Relaxed structures from a DFT study of these cases:
- Al on Ga's site with added H near the interface of amorphous Al2O3 on amorphous InGaZnO4
- Al on Ga's site near the interface of amorphous Al2O3 on amorphous InGaZnO4

They can include metastable forms and reference structures, such as a clean host or a free molecule. Learned potentials proposed many of the starting structures, and made any amorphous part.

A periodic cell (Al53Ga19HIn20O158Zn20, charge +1), relaxed in r2SCAN:
271
Lattice="11 0 0 0 11 0 0 0 25.6374" pbc="T T T"
O 7.566 9.481 0.236
Ga 8.296 3.756 0.322
O 0.276 9.921 0.258
In 2.57 3.948 0.508
Zn 6.94 0.256 0.681
Zn 3.544 0.543 0.687
O 5.7 7.191 0.676
Ga 5.69 5.302 1.081
O 8.964 5.332 1.111
In 3.571 7.51 1.091
In 9.406 9.09 1.058
O 5.846 3.231 1.18
In 10.945 6.144 1.178
O 1.387 7.721 1.154
O 3.836 5.383 1.337
O 9.084 2.665 1.617
O 3.337 9.826 1.621
O 3.09 2.201 1.664
Zn 10.988 2.901 1.652
O 0.415 0.977 1.757
Zn 1.46 9.642 1.857
O 0.928 4.48 2.204
O 5.831 0.292 2.368
O 9.646 7.55 2.55
O 8.796 10.607 2.466
Ga 5.789 2.125 2.578
O 6.386 5.554 2.874
Zn 8.446 5.819 2.966
Ga 10.368 0.306 3.094
O 4.276 7.701 3.104
Ga 2.842 2.023 3.458
Zn 8.854 2.884 3.513
O 0.403 9.736 3.522
In 4.26 9.883 3.512
O 7.151 2.113 3.838
O 1.041 6.714 3.756
O 4.594 2.691 3.908
Zn 4.972 4.699 3.971
Ga 1.328 4.871 4.001
Ga 10.73 7.991 3.989
In 7.364 10.92 4.112
O 2.916 0.375 4.224
O 9.37 4.552 4.269
Zn 2.862 7.123 4.294
In 6.021 7.32 4.28
O 1.631 3.008 4.379
O 10.102 1.469 4.498
O 6.018 9.385 4.475
O 3.201 5.191 4.605
O 7.922 6.885 4.982
Zn 1.592 10.192 5.068
O 2.949 8.836 5.157
Ga 5.752 2.437 5.491
O 6.175 4.255 5.541
O 8.75 10.048 5.455
Zn 0.152 2.929 5.681
O 10.641 8.131 5.798
O 6.61 0.9 5.946
O 0.856 4.897 5.95
In 8.29 4.989 5.965
O 5.062 6.831 6.128
In 2.811 4.068 6.426
In 9.756 0.524 6.462
O 4.187 2.367 6.615
In 8.635 8.223 6.553
Zn 0.27 6.534 6.75
O 0.793 10.736 6.759
In 3.876 8.286 6.951
Zn 2.797 0.925 7.088
O 9.775 2.601 7.065
O 1.547 2.504 7.196
Zn 5.685 5.383 7.328
O 4.163 10.388 7.331
O 9.375 6.315 7.393
O 1.724 7.68 7.629
In 6.368 10.816 7.66
O 7.459 4.402 7.799
O 7.045 8.813 7.783
Ga 0.789 9.288 7.927
O 8.46 0.395 8.144
O 4.036 4.531 8.104
In 8.119 2.538 8.513
Ga 4.45 2.687 8.557
O 6.111 1.85 8.653
In 0.258 3.012 8.791
O 10.138 9.051 8.764
Zn 8.53 5.545 9.036
O 3.364 1.151 9.127
O 4.207 8.297 9.064
O 5.994 6.114 9.225
Ga 3.888 10.19 9.244
O 1.962 9.758 9.354
Zn 2.213 7.59 9.578
In 6.337 8.145 9.637
O 10.961 1.141 9.672
O 9.462 3.825 9.665
O 5.722 10.353 9.833
O 1.701 3.849 10.029
In 9.392 10.866 9.981
Zn 1.691 0.525 10.112
Ga 4.656 5.27 10.162
O 8.321 7.089 10.299
Ga 10.011 7.911 10.306
O 4.59 3.401 10.374
O 0.479 6.868 10.402
Zn 6.154 1.244 10.546
O 8.104 1.473 10.579
O 3.18 6.36 10.702
Ga 2.963 2.993 11.182
O 9.772 9.389 11.46
In 1.208 5.252 11.575
O 2.293 1.378 11.712
In 9.177 2.851 11.674
O 3.411 9.364 11.735
O 5.402 5.869 11.907
Zn 7.387 6.168 11.914
Ga 4.231 7.463 11.869
O 5.871 8.454 12.003
O 5.252 1.197 12.212
O 0.028 3.38 12.335
Zn 5.051 10.31 12.298
O 8.205 4.537 12.408
O 2.824 4.197 12.555
O 10.211 0.814 12.752
H 8.552 8.202 12.771
Ga 0.942 1.518 12.914
Ga 10.619 9.933 13.106
O 8.006 7.6 13.3
O 0.683 8.333 13.33
Ga 2.422 9.096 13.278
Zn 4.373 4.886 13.396
O 0.427 5.586 13.51
O 3.378 7.365 13.463
Ga 5.955 2.002 13.665
O 7.83 2.143 13.697
Al 6.491 8.419 13.757
O 1.372 10.724 13.793
O 5.902 3.81 13.94
Al 7.759 4.04 14.045
Al 0.06 3.975 14.135
O 6.232 10.118 14.075
O 0.963 2.467 14.412
Al 0.617 6.987 14.496
O 9.496 9.977 14.559
In 9.282 1.106 14.873
O 9.417 3.74 14.861
O 7.453 5.542 15.038
O 3.113 9.268 15.054
O 5.73 7.607 15.193
O 5.322 1.444 15.349
O 4.133 5.682 15.32
Al 3.646 7.501 15.303
O 10.196 7.213 15.491
O 1.958 6.747 15.582
Al 1.895 10.429 15.602
Al 6.161 10.905 15.655
O 3.069 3.397 15.838
Al 5.822 5.696 15.836
Al 9.824 8.935 15.94
O 0.656 4.282 16.019
Al 8.654 6.473 16
Al 1.421 2.518 16.125
Al 2.448 5.057 16.052
O 7.792 0.309 16.23
O 2.229 0.97 16.287
O 8.207 8.226 16.341
O 0.447 9.633 16.345
Al 4.594 2.746 16.41
O 10.526 1.874 16.521
Al 9.797 3.571 16.698
O 5.744 4.09 16.759
O 5.518 9.728 16.79
Al 6.54 8.224 16.933
O 8.067 2.799 17.247
O 8.922 5.151 17.179
O 3.905 7.657 17.256
O 6.625 6.398 17.364
Al 7.275 4.321 17.62
O 2.714 10.145 17.694
Al 7.875 1.141 17.796
O 2.482 5.23 17.823
Al 4.176 9.293 17.848
O 4.286 1.908 17.917
Al 2.621 1.022 18.145
O 1.541 2.588 18.05
Al 0.958 9.576 18.077
Al 2.72 6.874 18.35
O 10.318 3.524 18.505
Al 10.872 1.788 18.644
O 1.36 7.939 18.552
O 10.199 9.102 18.614
O 6.464 0.521 18.654
Al 1.154 4.311 18.667
O 6.755 8.505 18.711
O 0.868 0.214 18.818
O 9.306 0.815 18.771
O 0.114 5.749 18.923
Al 9.451 5.052 19.239
Al 7.199 6.788 19.151
O 7.465 4.739 19.328
O 8.935 6.832 19.343
Al 10.687 7.446 19.299
Al 5.1 1.505 19.478
O 4.544 9.329 19.632
Al 9.466 10.306 19.681
Al 6.372 9.962 19.803
O 3.324 0.88 19.889
O 3.455 6.731 19.949
O 5.944 6.386 20.348
O 0.449 1.926 20.442
O 1.89 4.238 20.351
O 5.979 2.797 20.457
O 7.977 10.183 20.53
Al 0.969 0.206 20.723
Al 6.147 4.621 20.794
Al 4.839 7.758 20.753
O 5.549 0.346 20.888
O 2.054 9.758 20.857
O 9.765 4.704 20.963
O 0.098 7.481 21.027
Al 3.748 10.465 20.957
Al 2.949 5.476 21.077
O 10.433 10.395 21.105
Al 1.299 2.997 21.489
O 6.195 8.772 21.465
O 4.38 4.578 21.648
Al 6.589 1.653 21.828
Al 0.052 5.784 21.833
Al 1.653 8.179 21.79
O 3.608 8.244 22.016
O 1.824 6.283 22.169
Al 7.581 9.613 22.154
O 8.256 2.34 22.264
O 7.182 4.858 22.308
Al 8.861 4.191 22.406
O 0.998 0.488 22.54
O 2.697 2.459 22.508
O 0.446 3.982 22.65
O 3.859 10.928 22.772
Al 4.142 3.376 22.93
Al 10.605 10.255 22.887
O 6.973 0.1 23.019
O 9.056 9.083 23.007
O 5.606 2.4 23.138
O 9.784 5.939 23.112
Al 2.468 0.86 23.318
O 0.765 8.872 23.293
O 5.02 6.44 23.622
Al 4.138 7.91 23.647
Al 6.576 5.762 23.717
Al 9.276 7.466 23.777
Al 5.339 10.828 23.757
Al 8.703 1.726 23.885
O 10 0.539 24.205
O 9.313 3.543 24.217
O 7.576 7.168 24.206
Al 0.1 3.945 24.343
O 5.354 9.123 24.264
O 4.057 3.481 24.699
O 2.825 8.052 24.784
O 2.144 0.54 24.98
Al 5.711 2.648 25.029
Al 1.042 8.403 25.028
O 6.695 4.611 25.105
O 5.193 0.813 25.245
O 7.5 1.955 25.193
O 0.994 5.158 25.232
O 10.266 7.669 25.244
Al 6.552 8.222 25.215
O 0.589 2.588 25.362
Al 0.442 0.754 25.519

A periodic cell (Al53Ga19HIn20O158Zn20, charge +1), relaxed in HSE06:
271
Lattice="11 0 0 0 11 0 0 0 25.6374" pbc="T T T"
O 7.565 9.464 0.229
O 0.253 9.91 0.241
Ga 8.297 3.755 0.308
In 2.58 3.951 0.498
O 5.686 7.199 0.65
Zn 6.908 0.231 0.654
Zn 3.529 0.551 0.67
In 9.397 9.074 1.046
Ga 5.68 5.313 1.063
O 8.977 5.325 1.089
In 10.949 6.132 1.149
In 3.567 7.517 1.067
O 1.383 7.713 1.127
O 5.835 3.227 1.171
O 3.83 5.396 1.299
O 9.077 2.68 1.616
Zn 10.988 2.892 1.622
O 3.329 9.83 1.608
O 0.392 0.961 1.736
O 3.062 2.209 1.655
Zn 1.452 9.645 1.827
O 0.917 4.478 2.199
O 5.828 0.295 2.346
O 9.66 7.538 2.522
O 8.803 10.57 2.481
Ga 5.802 2.119 2.566
O 6.37 5.569 2.855
Zn 8.441 5.806 2.937
Ga 10.367 0.292 3.086
O 4.271 7.709 3.078
Ga 2.848 2.019 3.451
Zn 8.855 2.863 3.517
O 0.412 9.729 3.505
In 4.254 9.884 3.486
O 1.061 6.708 3.742
O 7.15 2.087 3.831
O 4.603 2.676 3.892
Ga 10.749 7.979 3.949
Zn 4.985 4.682 3.967
Ga 1.348 4.867 3.986
In 7.363 10.914 4.105
O 2.917 0.365 4.2
O 9.323 4.548 4.266
Zn 2.876 7.117 4.279
In 6.003 7.332 4.259
O 1.646 3.009 4.377
O 6.013 9.389 4.422
O 10.115 1.455 4.493
O 3.213 5.182 4.598
O 7.887 6.892 4.964
O 2.959 8.829 5.149
Zn 1.595 10.177 5.059
Ga 5.75 2.425 5.483
O 6.175 4.241 5.534
O 8.729 10.068 5.472
Zn 0.166 2.934 5.687
O 10.613 8.118 5.747
O 6.609 0.896 5.944
O 0.87 4.903 5.932
In 8.26 5.013 5.944
O 5.066 6.85 6.115
In 2.815 4.062 6.411
In 9.764 0.519 6.463
In 8.622 8.22 6.499
O 4.197 2.367 6.608
Zn 0.267 6.549 6.722
O 0.789 10.723 6.752
In 3.877 8.297 6.935
Zn 2.823 0.942 7.09
O 9.802 2.573 7.078
O 1.56 2.518 7.204
Zn 5.67 5.387 7.327
O 4.189 10.392 7.306
O 9.364 6.333 7.358
O 1.714 7.703 7.631
In 6.405 10.822 7.656
O 7.475 4.409 7.779
O 7.08 8.823 7.772
Ga 0.81 9.316 7.961
O 4.032 4.522 8.068
O 8.48 0.411 8.158
In 8.134 2.55 8.502
Ga 4.469 2.702 8.556
O 6.133 1.87 8.667
In 0.269 2.993 8.799
O 10.178 9.085 8.816
Zn 8.556 5.559 9.009
O 4.228 8.308 9.029
O 3.393 1.157 9.119
O 5.993 6.117 9.23
Ga 3.922 10.201 9.201
O 2.01 9.774 9.358
O 9.471 3.823 9.649
Zn 2.225 7.589 9.574
In 6.342 8.144 9.598
O 0.003 1.135 9.687
O 5.749 10.345 9.797
O 1.667 3.873 10.045
In 9.426 10.884 9.989
Zn 1.738 0.53 10.137
Ga 4.68 5.293 10.209
O 8.337 7.097 10.295
Ga 10.02 7.934 10.336
O 4.563 3.432 10.366
O 0.487 6.888 10.437
Zn 6.199 1.212 10.547
O 8.146 1.482 10.591
O 3.211 6.397 10.707
Ga 2.941 3.033 11.182
O 9.78 9.412 11.484
In 1.19 5.268 11.595
O 2.295 1.416 11.731
In 9.182 2.888 11.669
O 3.408 9.366 11.79
O 5.415 5.887 11.928
Zn 7.405 6.189 11.924
Ga 4.237 7.485 11.897
O 5.869 8.466 12.023
O 5.304 1.191 12.219
O 0.014 3.395 12.353
O 8.192 4.537 12.418
Zn 5.036 10.318 12.354
O 2.824 4.244 12.541
O 10.229 0.817 12.809
H 8.54 8.228 12.8
Ga 0.958 1.508 12.953
Ga 10.62 9.937 13.141
O 7.997 7.615 13.312
Ga 2.416 9.08 13.318
Zn 4.376 4.899 13.411
O 0.678 8.335 13.372
O 0.424 5.593 13.529
O 3.386 7.358 13.49
Ga 5.966 2.008 13.683
O 7.834 2.152 13.731
Al 6.481 8.419 13.776
O 1.381 10.72 13.821
O 5.902 3.813 13.954
Al 0.059 3.981 14.147
Al 7.763 4.042 14.059
O 6.219 10.112 14.106
O 1.004 2.503 14.414
Al 0.609 6.982 14.528
O 9.495 9.978 14.589
In 9.269 1.099 14.888
O 9.422 3.76 14.873
O 7.453 5.539 15.056
O 3.107 9.254 15.082
O 5.731 7.6 15.212
O 4.134 5.677 15.343
Al 3.643 7.489 15.325
O 5.318 1.444 15.358
O 10.186 7.207 15.516
O 1.957 6.736 15.601
Al 1.897 10.418 15.637
Al 6.153 10.906 15.679
Al 5.823 5.684 15.85
O 3.072 3.396 15.864
O 0.657 4.281 16.042
Al 8.641 6.471 16.027
Al 9.82 8.927 15.96
Al 1.419 2.521 16.136
Al 2.447 5.05 16.074
O 7.781 0.318 16.242
O 2.22 0.969 16.299
Al 4.594 2.742 16.426
O 8.203 8.223 16.362
O 0.443 9.621 16.361
O 10.52 1.876 16.503
Al 9.801 3.57 16.702
O 5.748 4.081 16.774
O 5.514 9.723 16.805
Al 6.53 8.215 16.941
O 8.922 5.145 17.197
O 8.072 2.799 17.26
O 3.901 7.651 17.27
O 6.631 6.388 17.37
Al 7.278 4.318 17.628
O 2.705 10.138 17.69
Al 7.874 1.144 17.806
O 2.475 5.227 17.84
O 4.281 1.898 17.926
Al 4.167 9.287 17.852
O 1.534 2.582 18.058
Al 0.953 9.568 18.091
Al 2.616 1.019 18.151
Al 2.714 6.87 18.361
O 10.32 3.519 18.509
O 1.355 7.934 18.567
O 10.197 9.095 18.62
O 6.464 0.521 18.662
Al 10.874 1.786 18.652
Al 1.143 4.308 18.669
O 6.734 8.488 18.718
O 0.864 0.208 18.823
O 9.311 0.811 18.766
O 0.108 5.745 18.933
Al 9.446 5.051 19.239
Al 7.194 6.777 19.157
O 7.457 4.737 19.335
O 8.93 6.827 19.344
Al 10.68 7.44 19.306
Al 5.095 1.494 19.483
O 4.535 9.328 19.631
Al 9.466 10.305 19.677
Al 6.364 9.955 19.805
O 3.322 0.866 19.888
O 3.459 6.725 19.953
O 0.452 1.92 20.442
O 1.886 4.236 20.353
O 5.942 6.38 20.357
O 5.969 2.793 20.458
O 7.975 10.175 20.517
Al 0.963 0.201 20.724
Al 4.839 7.755 20.749
Al 6.14 4.616 20.8
O 5.547 0.342 20.889
O 2.043 9.752 20.855
O 9.757 4.699 20.961
O 0.088 7.475 21.03
Al 3.737 10.451 20.955
Al 2.945 5.472 21.076
O 10.425 10.396 21.102
Al 1.297 2.995 21.485
O 6.191 8.778 21.454
O 4.371 4.57 21.653
Al 6.585 1.654 21.822
Al 0.047 5.776 21.825
Al 1.643 8.173 21.785
O 3.604 8.251 22.005
Al 7.578 9.615 22.142
O 1.818 6.284 22.159
O 8.246 2.344 22.257
O 7.173 4.853 22.311
Al 8.854 4.194 22.404
O 0.988 0.481 22.535
O 2.687 2.453 22.509
O 0.443 3.981 22.64
O 3.848 10.927 22.762
Al 4.137 3.36 22.924
Al 10.595 10.249 22.881
O 6.977 0.103 23.008
O 9.047 9.077 22.994
O 5.596 2.382 23.133
O 9.777 5.933 23.101
Al 2.455 0.851 23.31
O 0.755 8.867 23.283
O 5.026 6.462 23.607
Al 4.138 7.926 23.634
Al 6.57 5.765 23.714
Al 5.337 10.842 23.73
Al 9.275 7.463 23.761
Al 8.69 1.724 23.871
O 9.982 0.532 24.187
O 9.307 3.539 24.204
O 7.576 7.167 24.192
O 5.357 9.137 24.243
Al 0.095 3.926 24.329
O 4.056 3.475 24.689
O 2.823 8.06 24.77
O 2.127 0.529 24.967
Al 5.707 2.642 25.024
Al 1.033 8.4 25.015
O 6.689 4.621 25.108
O 5.185 0.809 25.228
O 7.494 1.959 25.181
O 0.997 5.122 25.228
O 10.263 7.661 25.227
Al 6.546 8.221 25.188
O 0.566 2.567 25.34
Al 0.422 0.742 25.5

A periodic cell (Al52Ga20In20O158Zn20), relaxed in r2SCAN:
270
Lattice="11 0 0 0 11 0 0 0 25.6374" pbc="T T T"
O 7.571 9.479 0.23
Ga 8.296 3.759 0.318
O 0.278 9.924 0.261
In 2.57 3.948 0.501
Zn 6.927 0.25 0.659
Zn 3.54 0.54 0.676
O 5.711 7.193 0.677
Ga 5.693 5.304 1.081
O 8.968 5.332 1.11
In 3.576 7.511 1.081
O 1.388 7.721 1.141
In 9.409 9.085 1.059
O 5.852 3.227 1.179
In 10.949 6.144 1.171
O 3.839 5.386 1.319
O 3.089 2.2 1.649
O 9.08 2.665 1.613
Zn 10.985 2.9 1.647
O 3.349 9.813 1.599
O 0.415 0.979 1.753
Zn 1.472 9.636 1.854
O 0.932 4.475 2.196
O 5.84 0.279 2.352
O 9.662 7.541 2.549
O 8.82 10.589 2.479
Ga 5.814 2.111 2.575
O 6.397 5.545 2.874
Zn 8.459 5.809 2.974
Ga 10.392 0.292 3.101
O 4.295 7.693 3.095
Ga 2.856 2.011 3.445
Zn 8.866 2.869 3.517
O 0.427 9.724 3.524
In 4.285 9.87 3.491
O 1.072 6.711 3.734
O 7.172 2.08 3.834
O 4.611 2.669 3.898
Zn 5.003 4.677 3.988
Ga 1.351 4.867 3.989
Ga 10.752 7.975 3.988
In 7.395 10.901 4.125
O 2.919 0.348 4.173
O 9.376 4.538 4.271
Zn 2.891 7.112 4.298
In 6.04 7.306 4.288
O 1.65 3 4.371
O 10.123 1.458 4.501
O 6.043 9.369 4.454
O 3.223 5.177 4.586
O 7.942 6.873 4.994
Zn 1.626 10.173 5.074
O 2.988 8.824 5.16
Ga 5.75 2.401 5.499
O 6.196 4.214 5.543
O 8.785 10.036 5.472
Zn 0.156 2.932 5.672
O 10.668 8.102 5.793
O 6.604 0.86 5.941
O 0.872 4.891 5.929
In 8.305 4.977 5.979
O 5.083 6.81 6.132
In 2.821 4.032 6.4
In 9.794 0.516 6.479
O 4.179 2.315 6.597
In 8.678 8.211 6.586
Zn 0.298 6.518 6.77
O 0.834 10.711 6.768
O 9.768 2.604 7.05
In 3.904 8.272 6.964
Zn 2.789 0.901 7.128
O 1.538 2.492 7.187
Zn 5.687 5.372 7.362
O 9.403 6.288 7.406
O 4.172 10.369 7.355
O 1.761 7.662 7.638
In 6.378 10.791 7.673
O 7.466 4.406 7.808
O 7.075 8.784 7.805
Ga 0.824 9.267 7.954
O 8.467 0.391 8.133
O 4.039 4.495 8.051
In 8.123 2.536 8.515
Ga 4.456 2.688 8.548
O 6.116 1.848 8.642
O 10.15 9.018 8.729
In 0.262 3.021 8.79
O 3.38 1.15 9.136
Zn 8.532 5.539 9.069
O 4.248 8.276 9.068
O 6.019 6.086 9.258
Ga 3.918 10.163 9.281
O 1.991 9.741 9.38
O 10.982 1.119 9.595
Zn 2.29 7.554 9.592
O 9.468 3.812 9.668
In 6.391 8.117 9.68
O 5.759 10.345 9.821
O 1.714 3.862 10.009
In 9.403 10.872 9.962
Zn 1.699 0.519 10.104
Ga 4.758 5.259 10.3
O 8.373 7.063 10.347
Ga 10.045 7.911 10.324
O 4.604 3.394 10.376
O 0.526 6.872 10.383
Zn 6.153 1.237 10.541
O 8.107 1.47 10.566
O 3.257 6.36 10.75
Ga 2.959 2.994 11.165
O 9.86 9.433 11.398
In 1.233 5.265 11.567
O 2.273 1.388 11.698
In 9.165 2.838 11.693
O 3.524 9.349 11.739
Ga 4.336 7.454 11.936
O 5.46 5.852 12.002
O 6.042 8.403 11.974
Zn 7.533 6.24 12.101
O 5.252 1.113 12.198
O 0.025 3.401 12.304
Zn 5.199 10.22 12.332
O 8.097 4.447 12.415
O 2.82 4.189 12.544
O 10.187 0.829 12.738
Ga 0.922 1.517 12.904
Ga 10.582 9.914 13.091
O 0.717 8.357 13.277
Ga 2.456 9.121 13.25
Zn 4.361 4.851 13.433
O 0.424 5.609 13.488
O 3.397 7.396 13.477
Ga 5.902 1.893 13.683
O 8.135 7.252 13.699
O 7.778 2.076 13.754
O 1.362 10.739 13.762
O 5.8 3.681 13.928
Ga 6.73 8.352 13.895
Al 7.647 3.944 14.058
Al 0.037 3.993 14.101
O 6.272 10.114 14.115
O 0.923 2.473 14.398
Al 0.623 7.026 14.458
O 9.496 9.998 14.569
O 9.386 3.778 14.799
In 9.279 1.109 14.896
O 3.092 9.297 15.055
O 7.271 5.335 15.16
O 4.062 5.667 15.315
Al 3.629 7.523 15.312
O 5.657 7.576 15.317
O 5.28 1.394 15.392
O 10.225 7.268 15.46
Al 8.593 6.526 15.555
O 1.936 6.776 15.571
Al 1.853 10.451 15.56
Al 6.17 10.891 15.713
O 3.024 3.396 15.844
Al 5.697 5.701 15.942
O 0.625 4.307 15.982
Al 2.4 5.07 16.038
Al 9.796 8.938 15.958
Al 1.377 2.534 16.116
O 7.796 0.324 16.271
O 2.169 0.974 16.289
O 8.147 8.217 16.265
O 0.427 9.661 16.338
Al 4.554 2.744 16.419
O 10.493 1.933 16.518
Al 9.767 3.674 16.65
O 5.646 4.091 16.848
O 5.512 9.722 16.834
O 8.916 5.274 17.049
Al 6.524 8.194 16.966
O 8.043 2.879 17.194
O 3.842 7.676 17.266
Al 7.282 4.452 17.515
O 6.516 6.389 17.452
O 2.693 10.173 17.733
Al 7.852 1.234 17.793
O 2.432 5.252 17.81
Al 4.142 9.304 17.849
O 4.232 1.896 17.923
O 1.505 2.613 18.047
Al 2.581 1.037 18.145
Al 0.933 9.608 18.064
Al 2.666 6.892 18.351
O 10.291 3.587 18.471
Al 10.837 1.839 18.62
O 1.319 7.975 18.563
O 10.156 9.141 18.59
O 6.449 0.575 18.651
Al 1.126 4.335 18.672
O 6.772 8.522 18.73
O 0.824 0.243 18.81
O 9.273 0.886 18.779
O 0.112 5.782 18.978
Al 9.429 5.089 19.226
Al 7.195 6.792 19.159
O 7.482 4.765 19.286
Al 10.652 7.485 19.303
O 8.925 6.862 19.383
Al 5.072 1.532 19.473
O 4.537 9.347 19.631
Al 9.446 10.36 19.661
Al 6.363 9.993 19.783
O 3.275 0.908 19.914
O 3.444 6.745 19.935
O 1.894 4.242 20.344
O 0.423 1.958 20.43
O 5.943 6.398 20.368
O 5.97 2.815 20.454
O 7.962 10.23 20.524
Al 0.961 0.237 20.702
Al 4.835 7.775 20.741
Al 6.158 4.633 20.767
O 5.525 0.367 20.878
O 2.039 9.774 20.855
Al 3.731 10.484 20.948
O 9.752 4.711 20.953
O 0.072 7.524 21.036
Al 2.944 5.488 21.064
O 10.421 10.423 21.088
Al 1.294 3.008 21.48
O 6.186 8.792 21.467
O 4.373 4.595 21.646
Al 6.58 1.665 21.816
Al 0.032 5.805 21.801
Al 1.641 8.195 21.779
O 3.6 8.245 22.01
O 1.804 6.296 22.144
Al 7.577 9.63 22.137
O 8.251 2.345 22.258
O 7.179 4.859 22.3
Al 8.861 4.195 22.395
O 0.988 0.513 22.525
O 2.691 2.475 22.51
O 0.434 3.987 22.641
O 3.848 10.933 22.768
Al 4.14 3.389 22.922
Al 10.6 10.271 22.867
O 6.964 0.111 23.011
O 9.05 9.096 22.993
O 5.602 2.409 23.132
O 9.78 5.949 23.1
Al 2.459 0.872 23.308
O 0.763 8.895 23.29
O 5.021 6.448 23.634
Al 4.136 7.916 23.637
Al 6.576 5.764 23.708
Al 5.332 10.832 23.743
Al 9.274 7.478 23.761
Al 8.699 1.731 23.876
O 9.995 0.543 24.2
O 9.309 3.548 24.213
O 7.576 7.172 24.196
Al 0.097 3.948 24.333
O 5.349 9.129 24.263
O 4.058 3.487 24.694
O 2.821 8.054 24.774
O 2.138 0.543 24.969
Al 5.709 2.652 25.023
Al 1.04 8.412 25.02
O 6.695 4.614 25.102
O 5.188 0.816 25.233
O 7.497 1.956 25.186
O 0.994 5.158 25.224
O 10.264 7.675 25.233
Al 6.552 8.222 25.205
O 0.582 2.59 25.355
Al 0.437 0.755 25.515
